Relaxed structures: P63mc PbI2(0001) [4H polytype] on R-3m KErTe2(10-11)

8 cells of PbI2(0001) on 4 of KErTe2(10-11), with [11-20] along [1-210]; the film is strained by +3.7% and −3.1% in the plane and −0.4% along its normal. The learned potential PET-MAD placed the film on the substrate, for up to three pairs of terminations. DFT then relaxed up to 6 Å on each side of the interface, with the rest of the substrate held and the rest of the film rigid, and the same atoms of each slab alone.

The interface (20 Er, 64 I, 20 K, 32 Pb and 40 Te atoms), relaxed in r2SCAN+rVV10:
176
Lattice="-8.857 0 0 4.4285 -16.4144 0 0 0 60.48" pbc="T T F"
K -0.034 -11.034 6.953
K -2.248 -2.827 6.953
Te 2.207 -8.627 7.738
Te -2.198 -8.539 7.694
Te -0.007 -0.42 7.738
Te -4.412 -0.332 7.694
Er -2.234 -15.296 9.015
Er 2.241 -15.256 9.038
Er -4.448 -7.089 9.015
Er 0.027 -7.049 9.038
Te -4.416 -13.241 9.821
Te -0.012 -13.194 9.78
Te -6.63 -5.034 9.821
Te -2.226 -4.987 9.78
K -2.257 -10.665 10.611
K 2.256 -10.681 10.628
K -4.471 -2.458 10.611
K 0.042 -2.474 10.628
Te -2.207 -16.39 11.78
Te 2.205 -16.396 11.78
Te -4.421 -8.183 11.78
Te -0.009 -8.189 11.78
Er -4.428 -14.402 12.681
Er 0 -14.402 12.681
Er -6.643 -6.195 12.681
Er -2.214 -6.195 12.681
Te -2.214 -12.524 13.679
Te 2.214 -12.524 13.679
Te -4.428 -4.317 13.679
Te 0 -4.317 13.679
K -4.428 -9.999 14.575
K 0 -9.999 14.575
K -6.643 -1.792 14.575
K -2.214 -1.792 14.575
Te -4.428 -15.682 15.471
Te 0 -15.682 15.471
Te -6.643 -7.475 15.471
Te -2.214 -7.475 15.471
Er -2.214 -13.804 16.469
Er 2.214 -13.804 16.469
Er -4.428 -5.597 16.469
Er 0 -5.597 16.469
Te -4.428 -11.926 17.468
Te 0 -11.926 17.468
Te -6.643 -3.719 17.468
Te -2.214 -3.719 17.468
K -2.214 -9.402 18.364
K 2.214 -9.402 18.364
K -4.428 -1.195 18.364
K 0 -1.195 18.364
Te -2.214 -15.085 19.26
Te 2.214 -15.085 19.26
Te -4.428 -6.878 19.26
Te 0 -6.878 19.26
Er -0.003 -13.225 20.232
Er -4.428 -13.228 20.257
Er -6.641 -5.021 20.271
Er -2.216 -5.029 20.261
Te -2.211 -11.262 21.139
Te 2.207 -11.27 21.138
Te -0.009 -3.069 21.147
Te -4.42 -3.058 21.151
K 0.044 -8.761 22.349
K -4.473 -8.743 22.318
K -6.693 -0.56 22.297
K -2.168 -0.574 22.303
Te -4.445 -14.422 23.095
Te 0.004 -14.438 23.067
Te -6.652 -6.164 23.13
Te -2.207 -6.202 23.161
Er -2.243 -12.419 23.832
Er 2.227 -12.395 23.843
Er -4.448 -4.155 23.877
Er 0.018 -4.131 23.886
Te -4.431 -10.881 25.11
Te -0.019 -10.948 25.141
Te -2.224 -2.654 25.185
Te -6.635 -2.602 25.173
K 0.055 -16.413 25.85
K -2.235 -8.404 26.031
I 2.026 -13.851 28.455
I -2.365 -13.839 28.456
I -0.158 -1.379 28.602
I -6.781 -5.551 28.687
I -2.411 -5.619 28.688
I -0.17 -9.458 28.785
I -4.588 -9.428 28.766
I -4.595 -1.541 28.812
Pb -4.6 -12.307 30.332
Pb -0.169 -12.372 30.353
Pb -2.422 -16.39 30.493
Pb -0.161 -4.038 30.46
Pb -2.343 0 30.511
Pb -2.369 -8.175 30.727
Pb 2.038 -8.107 30.671
Pb -4.605 -4.187 30.66
I -4.594 -14.858 32.331
I -0.16 -14.896 32.325
I -2.398 -11.047 32.301
I 2.056 -11.003 32.274
I -6.843 -2.654 32.389
I -2.352 -2.647 32.403
I -0.162 -6.596 32.487
I -4.607 -6.732 32.586
I -2.384 -13.459 35.703
I 2.045 -13.459 35.703
I -4.598 -9.355 35.703
I -0.169 -9.355 35.703
I -6.812 -5.252 35.703
I -2.384 -5.252 35.703
I -4.598 -1.148 35.703
I -0.169 -1.148 35.703
Pb -4.595 -14.889 37.573
Pb -0.167 -14.889 37.573
Pb -2.381 -10.785 37.573
Pb 2.047 -10.785 37.573
Pb -4.595 -6.682 37.573
Pb -0.167 -6.682 37.573
Pb -6.81 -2.578 37.573
Pb -2.381 -2.578 37.573
I -2.374 -16.307 39.446
I 2.055 -16.307 39.446
I -4.588 -12.203 39.446
I -0.16 -12.203 39.446
I -2.374 -8.1 39.446
I 2.054 -8.1 39.446
I -4.588 -3.996 39.446
I -0.16 -3.996 39.446
I -2.384 -13.602 42.735
I 2.044 -13.602 42.735
I -4.599 -9.499 42.735
I -0.17 -9.499 42.735
I -6.813 -5.395 42.735
I -2.384 -5.395 42.735
I -4.599 -1.292 42.735
I -0.17 -1.292 42.735
Pb -2.379 -16.276 44.608
Pb 2.049 -16.276 44.608
Pb -4.594 -12.173 44.608
Pb -0.165 -12.173 44.608
Pb -2.379 -8.069 44.608
Pb 2.049 -8.069 44.608
Pb -4.594 -3.966 44.608
Pb -0.165 -3.966 44.608
I -4.593 -14.858 46.479
I -0.165 -14.858 46.479
I -2.379 -10.755 46.479
I 2.049 -10.755 46.479
I -4.593 -6.651 46.479
I -0.165 -6.651 46.479
I -6.808 -2.548 46.479
I -2.379 -2.548 46.479
I -2.378 -13.373 49.786
I 2.051 -13.373 49.786
I -4.592 -9.27 49.786
I -0.164 -9.27 49.786
I -6.806 -5.166 49.786
I -2.378 -5.166 49.786
I -4.592 -1.062 49.786
I -0.164 -1.062 49.786
Pb -4.592 -14.81 51.653
Pb -0.163 -14.81 51.653
Pb -2.378 -10.707 51.653
Pb 2.051 -10.707 51.653
Pb -4.592 -6.603 51.653
Pb -0.163 -6.603 51.653
Pb -6.806 -2.5 51.653
Pb -2.378 -2.5 51.653
I -2.376 -16.248 53.529
I 2.052 -16.248 53.529
I -4.59 -12.145 53.529
I -0.162 -12.145 53.529
I -2.376 -8.041 53.529
I 2.052 -8.041 53.529
I -4.59 -3.937 53.529
I -0.162 -3.937 53.529

The strained slab of P63mc PbI2(0001) [4H polytype] alone (64 I and 32 Pb atoms), relaxed in r2SCAN+rVV10:
96
Lattice="-8.857 0 0 4.4285 -16.4144 0 0 0 38.4" pbc="T T F"
I -2.384 -13.712 6.768
I 2.045 -13.712 6.768
I -4.598 -9.608 6.768
I -0.17 -9.608 6.768
I -6.812 -5.504 6.768
I -2.384 -5.504 6.768
I -4.598 -1.401 6.768
I -0.17 -1.401 6.768
Pb -2.385 -16.378 8.647
Pb 2.044 -16.378 8.647
Pb -4.599 -12.274 8.647
Pb -0.17 -12.274 8.647
Pb -2.385 -8.171 8.647
Pb 2.044 -8.171 8.647
Pb -4.599 -4.067 8.647
Pb -0.17 -4.067 8.647
I -4.599 -14.942 10.514
I -0.171 -14.942 10.514
I -2.385 -10.839 10.514
I 2.043 -10.839 10.514
I -4.599 -6.735 10.514
I -0.171 -6.735 10.514
I -6.814 -2.632 10.514
I -2.385 -2.632 10.514
I -2.385 -13.444 13.807
I 2.044 -13.444 13.807
I -4.599 -9.341 13.807
I -0.17 -9.341 13.807
I -6.813 -5.237 13.807
I -2.385 -5.237 13.807
I -4.599 -1.134 13.807
I -0.17 -1.134 13.807
Pb -4.596 -14.874 15.676
Pb -0.168 -14.874 15.676
Pb -2.382 -10.771 15.676
Pb 2.046 -10.771 15.676
Pb -4.596 -6.667 15.676
Pb -0.168 -6.667 15.676
Pb -6.81 -2.564 15.676
Pb -2.382 -2.564 15.676
I -2.375 -16.292 17.55
I 2.054 -16.292 17.55
I -4.589 -12.189 17.55
I -0.161 -12.189 17.55
I -2.375 -8.085 17.55
I 2.054 -8.085 17.55
I -4.589 -3.982 17.55
I -0.161 -3.982 17.55
I -2.385 -13.588 20.838
I 2.043 -13.588 20.838
I -4.599 -9.484 20.838
I -0.171 -9.484 20.838
I -6.814 -5.381 20.838
I -2.385 -5.381 20.838
I -4.599 -1.277 20.838
I -0.171 -1.277 20.838
Pb -2.38 -16.262 22.711
Pb 2.048 -16.262 22.711
Pb -4.594 -12.159 22.711
Pb -0.166 -12.159 22.711
Pb -2.38 -8.055 22.711
Pb 2.048 -8.055 22.711
Pb -4.594 -3.951 22.711
Pb -0.166 -3.951 22.711
I -4.594 -14.844 24.583
I -0.166 -14.844 24.583
I -2.38 -10.74 24.583
I 2.048 -10.74 24.583
I -4.594 -6.637 24.583
I -0.166 -6.637 24.583
I -6.809 -2.533 24.583
I -2.38 -2.533 24.583
I -2.379 -13.359 27.889
I 2.05 -13.359 27.889
I -4.593 -9.255 27.889
I -0.164 -9.255 27.889
I -6.807 -5.152 27.889
I -2.379 -5.152 27.889
I -4.593 -1.048 27.889
I -0.164 -1.048 27.889
Pb -4.593 -14.796 29.756
Pb -0.164 -14.796 29.756
Pb -2.378 -10.692 29.756
Pb 2.05 -10.692 29.756
Pb -4.593 -6.589 29.756
Pb -0.164 -6.589 29.756
Pb -6.807 -2.485 29.756
Pb -2.378 -2.485 29.756
I -2.377 -16.234 31.633
I 2.051 -16.234 31.633
I -4.591 -12.13 31.633
I -0.163 -12.13 31.633
I -2.377 -8.027 31.633
I 2.051 -8.027 31.633
I -4.591 -3.923 31.633
I -0.163 -3.923 31.633
